Relaxed structures from a DFT study of S substituting for Ni at the coincidence interface of Pnma NiSi(010) with Ta-terminated WC-type TaN(0001)

They can include metastable forms and reference structures, such as a clean host or a free molecule. Learned potentials proposed many of the starting structures, and made any amorphous part.

A periodic cell (N57Ni71SSi72Ta76), relaxed in r2SCAN with the first 58 atoms held:
277
Lattice="5.1101 5.5699 0 -15.3303 11.1397 0 -0.7997 1.3897 23.2833" pbc="T T T"
Ni -5.706 10.782 0.133
Si 3.203 4.311 0.188
Ni 1.537 6.147 0.25
Si -11.714 9.911 0.244
Ni -13.407 11.469 0.21
Si -9.02 13.521 0.212
Ni -1.057 0.913 0.331
Si 0.641 2.353 0.281
Si -1.726 4.547 0.31
Si -9.802 7.371 0.289
Si -7.123 8.72 0.261
Ni -8.191 11.133 0.304
Ni -10.764 12.067 0.304
Ni -5.947 6.6 0.428
Ni -0.877 6.773 0.406
Si -4.217 8.342 0.368
Si -1.801 9.191 0.352
Ni -3.2 11.145 0.428
Ni -3.438 6.082 0.469
Si 0.846 8.458 0.471
N -1.903 2.437 19.924
N 2.139 5.364 19.903
N 0.242 7.666 19.917
N -12.416 11.509 19.925
N -9.488 11.824 19.906
N -6.497 12.125 19.926
N -14.309 13.854 19.919
N -11.359 14.149 19.904
N -8.415 14.457 19.9
N -10.294 16.795 19.917
N -3.801 4.75 19.964
N -0.84 5.051 19.951
N -5.695 7.109 19.98
N -2.747 7.384 19.996
N -10.554 9.184 19.959
N -7.588 9.476 19.951
N -4.634 9.766 19.971
N -1.7 10.045 20.001
N -3.565 12.411 19.983
Ta 1.862 7.042 21.324
Ta -7.904 11.197 21.326
Ta -9.766 13.466 21.331
Ta -0.34 1.745 21.382
Ta 0.819 4.392 21.363
Ta -4.139 6.348 21.449
Ta -1.116 6.737 21.421
Ta -5.986 8.781 21.414
Ta -0.087 9.301 21.376
Ta -4.951 11.445 21.409
Ta -12.706 13.131 21.354
Ta -6.839 13.784 21.362
Ta -11.604 15.769 21.408
Ta -8.736 16.132 21.385
Ta -2.147 4.115 21.474
Ta -7.13 6.185 21.466
Ta -8.928 8.512 21.467
Ta -3.072 9.076 21.471
Ta -10.824 10.837 21.452
Ni -10.821 14.227 1.747
Si -9.975 16.376 1.749
Si -7.19 12.487 1.822
Si -12.526 12.723 1.823
Ni 1.754 3.724 1.896
Si 0.119 5.351 1.94
Si -9.87 10.761 1.92
Ni -8.238 14.835 1.858
Ni -0.801 3.152 1.951
Si 2.595 7.215 1.959
Ni -10.795 8.625 1.968
Si -4.998 5.385 2.104
Si -7.478 6.972 2.114
Ni -5.779 8.618 2.127
Ni -3.276 3.897 2.151
Si -2.382 7.162 2.155
Ni -0.679 8.703 2.227
Ni -8.256 9.212 2.177
Si -4.878 10.801 2.185
Ni -3.217 9.31 2.256
Ni -0.795 0.947 3.447
Si 0.888 2.45 3.545
Si 3.45 4.324 3.452
Ni -13.529 11.41 3.499
Ni -10.942 12.115 3.485
Si -9.255 13.619 3.498
Ni 1.748 5.87 3.632
Si -11.822 9.918 3.564
Ni -8.395 11.432 3.631
Si -1.641 4.413 3.712
Si -9.33 8.01 3.724
Ni -3.357 5.89 3.809
Ni -0.786 6.573 3.765
Si -4.25 8.059 3.847
Si 0.902 8.082 3.789
Si -6.742 9.885 3.78
Ni -3.356 11.409 3.837
Ni -5.894 12.094 3.751
Ni -5.914 6.55 3.875
Si -1.64 9.947 3.859
Ni -10.91 14.216 5.148
Si -10.05 16.405 5.132
Ni 1.88 3.733 5.21
Si 2.782 7.153 5.224
Si -10.073 10.861 5.233
Si -12.575 12.68 5.158
Ni -8.365 14.899 5.213
Ni -0.669 3.086 5.261
Ni -10.951 8.664 5.319
Si -7.528 12.728 5.304
Ni -3.243 3.77 5.427
Si 0.189 5.26 5.357
Ni -8.408 9.331 5.368
Si -4.944 5.271 5.496
Si -2.401 7.147 5.478
Si -7.559 7.16 5.475
Ni -5.856 8.663 5.52
Ni -0.706 8.66 5.496
Ni -3.29 9.329 5.494
Si -4.999 10.828 5.462
Ni -0.75 0.956 6.833
Ni -13.571 11.429 6.842
Si 0.926 2.466 6.894
Ni 1.881 5.855 6.878
Ni -8.543 11.475 6.941
Ni -11.045 12.127 6.893
Si -9.377 13.687 6.891
Si -11.818 15.419 6.878
Si -1.65 4.337 7.044
Si -9.454 8.063 7.037
Si -11.892 9.919 6.967
Ni -5.97 6.583 7.11
Ni -0.753 6.556 7.058
Si 0.935 8.07 7.116
Si -6.897 9.943 7.131
Ni -3.426 11.426 7.116
Ni -6.014 12.142 7.069
Ni -3.368 5.844 7.151
Si -4.27 8.096 7.192
Si -1.718 9.947 7.157
Si 0.375 5.151 8.437
Ni 1.967 3.652 8.546
Si -10.11 16.462 8.51
Ni -0.581 3.068 8.605
Si 2.859 7.048 8.561
Ni -8.528 9.273 8.644
Si -10.101 10.945 8.614
Si -12.608 12.588 8.604
Si -7.71 12.77 8.632
Ni -10.896 14.186 8.614
Ni -8.414 14.982 8.581
Si -2.404 7.165 8.669
Si -5.044 10.952 8.749
Ni -3.263 3.731 8.785
Si -5.01 5.334 8.762
Si -7.639 7.167 8.787
Ni -11.104 8.697 8.791
Ni -5.937 8.697 8.784
Ni -0.668 8.704 8.767
Ni -3.313 9.362 8.869
Ni -0.654 6.391 9.841
Ni -13.762 11.496 10.293
Ni 1.871 5.677 10.353
Ni -6.026 6.691 10.407
Ni -11.143 12.153 10.39
Si 0.893 2.582 10.452
Si 4.196 5.975 10.545
Si -9.884 7.728 10.528
Si 0.751 7.918 10.531
Si -12.097 9.977 10.54
Ni -6.552 11.988 10.516
Si -12.14 14.621 10.497
Si -9.594 14.751 10.548
Ni -1.971 2.403 10.604
Si -0.719 4.369 10.645
Si -4.316 8.012 10.567
Si -7.356 9.701 10.588
Si -1.612 10.122 10.572
Ni -3.317 11.626 10.588
Ni -9.745 9.973 10.692
Si -8.855 12.191 10.655
Ni -2.112 7.953 10.767
Ni -5.105 10.026 10.751
S -3.64 4.787 11.119
Ta -12.692 13.139 12.645
Ta -0.282 1.692 12.717
Ta 0.817 4.325 12.728
Ta -4.047 6.47 12.74
Ta -1.04 6.674 12.663
Ta 1.87 6.973 12.745
Ta -3.05 9.169 12.744
Ta -0.045 9.337 12.744
Ta -13.713 10.471 12.736
Ta -6.692 13.787 12.684
Ta -11.613 15.786 12.725
Ta -2.137 4.037 12.81
Ta -7.011 6.126 12.78
Ta -8.805 8.496 12.765
Ta -5.956 8.765 12.765
Ta -10.764 10.895 12.785
Ta -7.818 11.148 12.78
Ta -4.892 11.486 12.784
Ta -9.716 13.454 12.768
N -1.894 2.389 14.21
N 1.064 2.696 14.185
N -3.792 4.766 14.205
N -0.808 5.041 14.205
N 2.144 5.33 14.206
N -8.613 6.825 14.238
N -5.652 7.111 14.227
N -2.7 7.417 14.188
N 0.255 7.677 14.183
N -10.485 9.171 14.19
N -7.519 9.467 14.236
N -4.614 9.773 14.218
N -1.645 10.047 14.22
N -12.389 11.489 14.188
N -9.412 11.798 14.235
N -6.464 12.12 14.212
N -11.325 14.127 14.173
N -8.328 14.43 14.199
N -10.229 16.762 14.177
Ta -0.297 1.724 15.612
Ta -2.182 4.075 15.641
Ta 0.776 4.366 15.617
Ta -4.059 6.427 15.636
Ta -1.108 6.716 15.611
Ta 1.852 7.005 15.62
Ta -8.898 8.485 15.646
Ta -2.989 9.065 15.643
Ta -0.032 9.354 15.63
Ta -10.786 10.822 15.635
Ta -7.821 11.126 15.643
Ta -12.672 13.16 15.597
Ta -9.71 13.461 15.624
Ta -6.745 13.764 15.616
Ta -11.596 15.798 15.61
Ta -8.635 16.096 15.614
Ta -7.019 6.137 15.659
Ta -5.942 8.776 15.654
Ta -4.865 11.419 15.653
N -11.335 14.145 17.047
N -1.912 2.42 17.065
N -3.802 4.765 17.082
N -0.842 5.061 17.072
N 2.12 5.347 17.054
N -5.679 7.11 17.102
N -2.725 7.403 17.089
N 0.229 7.696 17.066
N -10.521 9.169 17.076
N -7.561 9.461 17.089
N -4.601 9.753 17.098
N -1.649 10.041 17.1
N -12.406 11.507 17.057
N -9.448 11.803 17.069
N -6.483 12.107 17.076
N -3.524 12.397 17.101
N -14.288 13.851 17.05
N -8.369 14.445 17.056
N -10.255 16.781 17.053
Ta -0.316 1.742 18.496
Ta -2.194 4.084 18.529
Ta 0.764 4.376 18.5
Ta -4.081 6.423 18.546
Ta -1.124 6.717 18.522
Ta 1.842 7.016 18.49
Ta -8.922 8.491 18.541
Ta -5.964 8.775 18.54
Ta -0.046 9.353 18.523
Ta -10.812 10.829 18.521
Ta -7.849 11.127 18.505
Ta -4.888 11.42 18.535
Ta -12.694 13.172 18.488
Ta -9.738 13.471 18.485
Ta -6.773 13.771 18.508
Ta -11.615 15.812 18.494
Ta -8.658 16.107 18.499
Ta -7.041 6.135 18.556
Ta -3.006 9.062 18.553

A periodic cell (N57Ni71SSi72Ta76), relaxed in r2SCAN with the first 58 atoms held:
277
Lattice="5.1101 5.5699 0 -15.3303 11.1397 0 -0.7997 1.3897 23.2833" pbc="T T T"
Ni -5.706 10.782 0.133
Si 3.203 4.311 0.188
Ni 1.537 6.147 0.25
Si -11.714 9.911 0.244
Ni -13.407 11.469 0.21
Si -9.02 13.521 0.212
Ni -1.057 0.913 0.331
Si 0.641 2.353 0.281
Si -1.726 4.547 0.31
Si -9.802 7.371 0.289
Si -7.123 8.72 0.261
Ni -8.191 11.133 0.304
Ni -10.764 12.067 0.304
Ni -5.947 6.6 0.428
Ni -0.877 6.773 0.406
Si -4.217 8.342 0.368
Si -1.801 9.191 0.352
Ni -3.2 11.145 0.428
Ni -3.438 6.082 0.469
Si 0.846 8.458 0.471
N -1.903 2.437 19.924
N 2.139 5.364 19.903
N 0.242 7.666 19.917
N -12.416 11.509 19.925
N -9.488 11.824 19.906
N -6.497 12.125 19.926
N -14.309 13.854 19.919
N -11.359 14.149 19.904
N -8.415 14.457 19.9
N -10.294 16.795 19.917
N -3.801 4.75 19.964
N -0.84 5.051 19.951
N -5.695 7.109 19.98
N -2.747 7.384 19.996
N -10.554 9.184 19.959
N -7.588 9.476 19.951
N -4.634 9.766 19.971
N -1.7 10.045 20.001
N -3.565 12.411 19.983
Ta 1.862 7.042 21.324
Ta -7.904 11.197 21.326
Ta -9.766 13.466 21.331
Ta -0.34 1.745 21.382
Ta 0.819 4.392 21.363
Ta -4.139 6.348 21.449
Ta -1.116 6.737 21.421
Ta -5.986 8.781 21.414
Ta -0.087 9.301 21.376
Ta -4.951 11.445 21.409
Ta -12.706 13.131 21.354
Ta -6.839 13.784 21.362
Ta -11.604 15.769 21.408
Ta -8.736 16.132 21.385
Ta -2.147 4.115 21.474
Ta -7.13 6.185 21.466
Ta -8.928 8.512 21.467
Ta -3.072 9.076 21.471
Ta -10.824 10.837 21.452
Ni -10.788 14.227 1.743
Si -9.945 16.378 1.749
Si -7.093 12.462 1.798
Si -12.494 12.721 1.819
Ni -0.764 3.149 1.942
Ni 1.79 3.724 1.891
Si 0.152 5.343 1.927
Si 2.628 7.221 1.945
Si -9.828 10.767 1.922
Ni -8.203 14.837 1.852
Ni -10.74 8.632 1.976
Ni -3.232 3.9 2.136
Si -4.962 5.382 2.097
Si -7.432 6.974 2.123
Ni -5.729 8.615 2.129
Si -2.338 7.16 2.151
Ni -0.636 8.702 2.22
Ni -8.195 9.229 2.197
Si -4.816 10.799 2.181
Ni -3.164 9.31 2.252
Ni -0.74 0.952 3.443
Si 3.509 4.324 3.449
Si 0.949 2.453 3.545
Ni -13.471 11.418 3.499
Ni -10.875 12.124 3.487
Si -9.188 13.624 3.497
Ni 1.819 5.871 3.612
Si -11.755 9.933 3.558
Ni -8.307 11.439 3.618
Si -1.567 4.41 3.697
Ni -0.706 6.572 3.745
Si -9.236 7.999 3.735
Ni -3.279 5.884 3.797
Si -4.157 8.057 3.849
Si 0.983 8.083 3.774
Si -6.654 9.878 3.796
Ni -3.264 11.399 3.849
Ni -5.798 12.081 3.773
Ni -5.827 6.542 3.879
Si -1.559 9.94 3.862
Si -12.501 12.711 5.143
Ni -10.823 14.234 5.148
Si -9.982 16.413 5.13
Ni -0.582 3.084 5.245
Ni 1.962 3.744 5.214
Si 2.858 7.136 5.232
Si -9.957 10.867 5.218
Ni -8.275 14.925 5.194
Si 0.302 5.273 5.33
Ni -10.844 8.673 5.307
Si -7.438 12.758 5.275
Ni -3.123 3.764 5.408
Si -2.272 7.144 5.447
Ni -8.296 9.313 5.377
Si -4.821 5.254 5.486
Si -7.418 7.123 5.509
Ni -5.72 8.629 5.515
Ni -0.584 8.654 5.477
Ni -3.158 9.309 5.521
Si -4.855 10.799 5.463
Ni -0.662 0.972 6.827
Ni -13.473 11.465 6.818
Si 0.982 2.523 6.932
Ni 1.953 5.864 6.924
Si -11.774 9.993 6.907
Ni -8.4 11.492 6.915
Ni -10.93 12.181 6.85
Si -9.235 13.692 6.887
Si -11.757 15.433 6.883
Si -1.438 4.37 6.99
Ni -0.583 6.551 7.034
Si -9.293 8.024 7.039
Ni -5.879 12.137 7.003
Ni -3.17 5.83 7.097
Ni -5.76 6.519 7.145
Si 1.104 8.058 7.096
Si -6.76 9.916 7.097
Si -4.089 8.034 7.214
Si -1.536 9.877 7.215
Ni -3.249 11.391 7.177
Si -9.945 10.973 8.531
Si -12.51 12.659 8.543
Ni -8.249 14.988 8.54
Si -9.977 16.452 8.453
Ni 2.029 3.714 8.57
Si 3.026 7.058 8.605
Ni -10.886 8.771 8.622
Ni -8.323 9.28 8.586
Si -4.957 10.797 8.584
Si -7.493 12.787 8.612
Ni -10.793 14.216 8.591
Ni -0.463 3.24 8.668
Ni -2.969 3.747 8.706
Si 0.524 5.395 8.73
Si -2.149 7.067 8.711
Si -4.737 5.232 8.791
Si -7.422 7.128 8.766
Ni -0.422 8.586 8.787
Ni -5.769 8.652 8.821
Ni -3.134 9.294 8.863
Ni -13.621 11.501 10.177
Ni -5.747 6.565 10.344
Ni -11.071 12.193 10.341
Ni 2.307 5.593 10.419
Ni -3.123 5.717 10.393
Si 0.86 2.602 10.493
Si -1.099 4.693 10.517
Si -12.005 9.979 10.518
Si -12.037 14.551 10.501
Si -9.431 14.765 10.486
Ni -1.773 2.461 10.642
Si 4.52 6.012 10.601
Ni 0.138 6.672 10.575
Si -4.174 8.04 10.596
Si -7.211 9.669 10.581
Si -1.356 10.046 10.601
Ni -9.525 10.156 10.59
Ni -6.575 11.88 10.61
Si -8.779 12.335 10.631
Si -10.441 8.113 10.719
Si 1.121 8.812 10.671
Ni -4.788 10.188 10.688
Ni -1.965 7.926 10.761
S -3.504 12.203 11.006
Ta -12.745 13.172 12.64
Ta 0.704 4.401 12.657
Ta -4.124 6.414 12.74
Ta 1.78 6.992 12.702
Ta -8.869 8.508 12.737
Ta -5.946 8.757 12.73
Ta -13.835 10.539 12.713
Ta -9.811 13.489 12.733
Ta -6.857 13.787 12.739
Ta -11.678 15.84 12.746
Ta -0.374 1.772 12.799
Ta -2.325 4.084 12.757
Ta -7.04 6.111 12.767
Ta -1.196 6.628 12.766
Ta -3.05 9.114 12.793
Ta -0.141 9.311 12.801
Ta -10.833 10.877 12.75
Ta -7.909 11.125 12.786
Ta -4.991 11.456 12.838
N -1.967 2.413 14.194
N 1 2.731 14.178
N -3.871 4.761 14.231
N -0.898 5.034 14.204
N 2.071 5.358 14.167
N -8.674 6.824 14.233
N -5.708 7.102 14.222
N -2.784 7.407 14.207
N 0.175 7.66 14.203
N -10.562 9.169 14.175
N -7.579 9.46 14.222
N -4.655 9.763 14.231
N -12.455 11.512 14.168
N -9.483 11.816 14.212
N -6.531 12.107 14.233
N -11.401 14.156 14.171
N -8.433 14.466 14.193
N -10.3 16.797 14.198
N -1.702 10.044 14.252
Ta -0.348 1.743 15.624
Ta -2.238 4.075 15.635
Ta 0.727 4.375 15.597
Ta -1.164 6.711 15.64
Ta 1.798 7.011 15.611
Ta -8.948 8.487 15.638
Ta -5.994 8.774 15.645
Ta -10.838 10.831 15.62
Ta -7.876 11.128 15.643
Ta -12.724 13.176 15.594
Ta -9.766 13.475 15.616
Ta -6.802 13.77 15.623
Ta -11.649 15.812 15.611
Ta -8.69 16.115 15.611
Ta -7.072 6.137 15.663
Ta -4.118 6.423 15.652
Ta -3.043 9.065 15.664
Ta -0.087 9.351 15.655
Ta -4.914 11.419 15.665
N 2.082 5.352 17.047
N -12.442 11.516 17.05
N -14.32 13.864 17.048
N -11.37 14.153 17.044
N -8.408 14.454 17.05
N -1.951 2.426 17.063
N -3.837 4.763 17.093
N -0.877 5.056 17.073
N -5.717 7.112 17.102
N -2.765 7.401 17.101
N 0.195 7.694 17.077
N -10.558 9.175 17.068
N -7.597 9.46 17.083
N -4.64 9.751 17.103
N -1.687 10.043 17.11
N -9.487 11.809 17.06
N -6.521 12.111 17.078
N -3.56 12.4 17.099
N -10.288 16.789 17.055
Ta -0.333 1.746 18.498
Ta -2.213 4.084 18.533
Ta 0.746 4.379 18.498
Ta -1.143 6.715 18.531
Ta 1.824 7.016 18.491
Ta -8.942 8.493 18.539
Ta -5.985 8.776 18.541
Ta -0.067 9.353 18.533
Ta -10.83 10.832 18.516
Ta -7.869 11.128 18.504
Ta -4.908 11.422 18.538
Ta -12.711 13.176 18.487
Ta -9.756 13.474 18.483
Ta -6.792 13.774 18.508
Ta -11.633 15.815 18.495
Ta -8.675 16.111 18.498
Ta -7.061 6.138 18.559
Ta -4.101 6.423 18.553
Ta -3.026 9.063 18.562

A periodic cell (N57Ni71SSi72Ta76), relaxed in r2SCAN with the first 58 atoms held:
277
Lattice="5.1101 5.5699 0 -15.3303 11.1397 0 -0.7997 1.3897 23.2833" pbc="T T T"
Ni -5.706 10.782 0.133
Si 3.203 4.311 0.188
Ni 1.537 6.147 0.25
Si -11.714 9.911 0.244
Ni -13.407 11.469 0.21
Si -9.02 13.521 0.212
Ni -1.057 0.913 0.331
Si 0.641 2.353 0.281
Si -1.726 4.547 0.31
Si -9.802 7.371 0.289
Si -7.123 8.72 0.261
Ni -8.191 11.133 0.304
Ni -10.764 12.067 0.304
Ni -5.947 6.6 0.428
Ni -0.877 6.773 0.406
Si -4.217 8.342 0.368
Si -1.801 9.191 0.352
Ni -3.2 11.145 0.428
Ni -3.438 6.082 0.469
Si 0.846 8.458 0.471
N -1.903 2.437 19.924
N 2.139 5.364 19.903
N 0.242 7.666 19.917
N -12.416 11.509 19.925
N -9.488 11.824 19.906
N -6.497 12.125 19.926
N -14.309 13.854 19.919
N -11.359 14.149 19.904
N -8.415 14.457 19.9
N -10.294 16.795 19.917
N -3.801 4.75 19.964
N -0.84 5.051 19.951
N -5.695 7.109 19.98
N -2.747 7.384 19.996
N -10.554 9.184 19.959
N -7.588 9.476 19.951
N -4.634 9.766 19.971
N -1.7 10.045 20.001
N -3.565 12.411 19.983
Ta 1.862 7.042 21.324
Ta -7.904 11.197 21.326
Ta -9.766 13.466 21.331
Ta -0.34 1.745 21.382
Ta 0.819 4.392 21.363
Ta -4.139 6.348 21.449
Ta -1.116 6.737 21.421
Ta -5.986 8.781 21.414
Ta -0.087 9.301 21.376
Ta -4.951 11.445 21.409
Ta -12.706 13.131 21.354
Ta -6.839 13.784 21.362
Ta -11.604 15.769 21.408
Ta -8.736 16.132 21.385
Ta -2.147 4.115 21.474
Ta -7.13 6.185 21.466
Ta -8.928 8.512 21.467
Ta -3.072 9.076 21.471
Ta -10.824 10.837 21.452
Si -7.112 12.457 1.799
Si -12.502 12.709 1.83
Ni -10.802 14.22 1.75
Si -9.959 16.374 1.756
Ni -0.774 3.138 1.947
Ni 1.785 3.71 1.905
Si 0.146 5.334 1.929
Si -9.843 10.756 1.922
Ni -8.218 14.829 1.858
Si 2.624 7.207 1.954
Ni -10.757 8.622 1.972
Ni -3.243 3.887 2.143
Si -4.973 5.368 2.09
Si -7.442 6.962 2.119
Ni -5.739 8.596 2.123
Si -2.347 7.145 2.158
Ni -0.646 8.688 2.22
Ni -8.21 9.212 2.2
Si -4.829 10.779 2.178
Ni -3.173 9.294 2.253
Ni -0.758 0.932 3.474
Si 3.496 4.307 3.462
Ni -13.493 11.399 3.503
Ni -10.9 12.1 3.504
Si -9.214 13.601 3.497
Si 0.93 2.43 3.552
Ni 1.8 5.857 3.618
Si -11.782 9.907 3.564
Ni -8.324 11.415 3.611
Si -1.591 4.395 3.704
Si -9.264 7.968 3.716
Ni -3.306 5.868 3.803
Ni -0.728 6.556 3.752
Si -4.187 8.043 3.849
Si 0.961 8.067 3.779
Si -6.659 9.853 3.791
Ni -3.282 11.375 3.843
Ni -5.822 12.055 3.762
Ni -5.848 6.522 3.867
Si -1.576 9.919 3.864
Ni 1.936 3.718 5.213
Si -9.981 10.818 5.207
Si -12.536 12.666 5.181
Ni -10.858 14.202 5.165
Ni -8.305 14.889 5.199
Si -9.996 16.394 5.164
Ni -0.615 3.062 5.255
Si 0.271 5.249 5.334
Si 2.826 7.116 5.251
Ni -10.869 8.633 5.307
Ni -8.309 9.283 5.333
Si -7.453 12.711 5.28
Ni -3.166 3.749 5.417
Si -4.869 5.247 5.501
Si -7.438 7.097 5.494
Si -2.309 7.126 5.45
Ni -5.749 8.605 5.542
Ni -0.618 8.638 5.487
Ni -3.189 9.282 5.52
Si -4.887 10.765 5.45
Ni -0.702 0.952 6.868
Si 0.939 2.493 6.925
Ni 1.902 5.835 6.932
Si -11.809 9.918 6.925
Ni -13.496 11.415 6.902
Ni -8.428 11.403 6.891
Ni -10.945 12.099 6.874
Si -9.27 13.623 6.868
Si -11.789 15.444 6.891
Si -1.49 4.365 6.984
Ni -0.635 6.532 7.041
Si -9.296 7.998 6.99
Ni -5.874 12.081 7.015
Ni -3.226 5.827 7.105
Si 1.038 8.047 7.107
Si -6.795 9.876 7.134
Ni -3.3 11.36 7.136
Ni -5.832 6.502 7.183
Si -4.136 8.023 7.227
Si -1.591 9.865 7.213
Si -12.519 12.644 8.502
Si -7.532 12.697 8.541
Ni -10.862 14.203 8.526
Ni -8.279 14.87 8.512
Si -9.965 16.385 8.502
Ni -0.531 3.2 8.635
Ni 1.953 3.629 8.616
Si 2.923 7.084 8.594
Ni -10.907 8.658 8.619
Si -9.933 10.909 8.56
Ni -3.035 3.751 8.687
Si 0.477 5.379 8.74
Si -2.193 7.02 8.732
Ni -8.408 9.179 8.668
Si -4.946 10.875 8.735
Si -4.811 5.232 8.817
Si -7.496 7.077 8.821
Ni -5.82 8.624 8.796
Ni -0.514 8.6 8.803
Ni -3.203 9.281 8.894
Ni -10.777 12.406 10.266
Ni -3.192 5.643 10.425
Ni 2.286 5.632 10.421
Ni -5.867 6.54 10.441
Si -9.674 7.731 10.443
Si -12.05 9.425 10.448
Si -9.512 14.533 10.4
Ni -6.372 11.995 10.482
Si -12.098 14.655 10.492
Ni -1.808 2.457 10.641
Si 0.737 2.917 10.572
Si -1.094 4.703 10.553
Si 4.531 6.03 10.556
Ni 0.121 6.702 10.586
Si -4.229 7.95 10.59
Si -7.292 9.699 10.613
Ni -9.68 10.002 10.641
Si -1.461 9.997 10.62
Ni -3.209 11.497 10.566
Si -8.612 12.153 10.638
Si 1.125 8.812 10.668
S -12.74 11.629 10.742
Ni -2.033 7.855 10.777
Ni -5.04 9.97 10.755
Ta -12.748 13.217 12.646
Ta 0.693 4.452 12.686
Ta 1.789 7.014 12.708
Ta -13.841 10.523 12.683
Ta -10.828 10.887 12.722
Ta -9.762 13.479 12.737
Ta -6.732 13.779 12.681
Ta -11.669 15.852 12.742
Ta -0.362 1.791 12.779
Ta -2.319 4.09 12.776
Ta -7.037 6.12 12.789
Ta -4.109 6.431 12.778
Ta -1.205 6.646 12.784
Ta -8.829 8.511 12.768
Ta -5.965 8.751 12.773
Ta -3.075 9.161 12.756
Ta -0.138 9.334 12.787
Ta -7.833 11.143 12.803
Ta -4.903 11.484 12.769
N -1.96 2.425 14.203
N 1.012 2.744 14.176
N -3.865 4.769 14.241
N -0.893 5.047 14.219
N 2.088 5.373 14.18
N -8.644 6.834 14.239
N -5.694 7.11 14.247
N -2.776 7.421 14.219
N 0.179 7.677 14.207
N -10.52 9.198 14.17
N -7.542 9.468 14.241
N -4.646 9.777 14.224
N -1.702 10.056 14.249
N -12.439 11.516 14.152
N -9.455 11.812 14.198
N -6.48 12.114 14.225
N -11.371 14.165 14.161
N -8.382 14.46 14.152
N -10.276 16.808 14.178
Ta -0.335 1.749 15.619
Ta -2.231 4.082 15.644
Ta 0.738 4.383 15.608
Ta -1.157 6.72 15.648
Ta 1.808 7.019 15.617
Ta -8.931 8.498 15.644
Ta -10.821 10.842 15.607
Ta -7.852 11.139 15.64
Ta -12.708 13.184 15.589
Ta -9.745 13.48 15.606
Ta -6.776 13.78 15.607
Ta -11.633 15.82 15.606
Ta -8.67 16.117 15.591
Ta -7.06 6.146 15.672
Ta -4.107 6.431 15.663
Ta -5.977 8.785 15.661
Ta -3.033 9.073 15.66
Ta -0.08 9.357 15.656
Ta -4.897 11.43 15.653
N 2.092 5.357 17.048
N -12.431 11.52 17.039
N -14.31 13.866 17.047
N -11.357 14.158 17.038
N -8.393 14.459 17.039
N -10.276 16.794 17.048
N -1.942 2.429 17.065
N -3.831 4.766 17.099
N -0.869 5.061 17.079
N -5.708 7.117 17.112
N -2.758 7.408 17.106
N 0.202 7.7 17.081
N -10.548 9.184 17.063
N -7.586 9.47 17.088
N -4.628 9.761 17.102
N -1.68 10.047 17.112
N -9.475 11.815 17.054
N -6.507 12.119 17.072
N -3.552 12.407 17.103
Ta -0.328 1.746 18.497
Ta -2.209 4.085 18.536
Ta 0.752 4.38 18.5
Ta -1.139 6.718 18.533
Ta 1.829 7.018 18.492
Ta -8.937 8.498 18.54
Ta -5.98 8.781 18.545
Ta -0.063 9.355 18.535
Ta -10.824 10.836 18.512
Ta -7.863 11.134 18.503
Ta -4.903 11.427 18.536
Ta -12.704 13.178 18.483
Ta -9.749 13.478 18.477
Ta -6.786 13.778 18.503
Ta -11.626 15.817 18.492
Ta -8.669 16.113 18.491
Ta -7.058 6.141 18.563
Ta -4.098 6.425 18.557
Ta -3.022 9.066 18.562
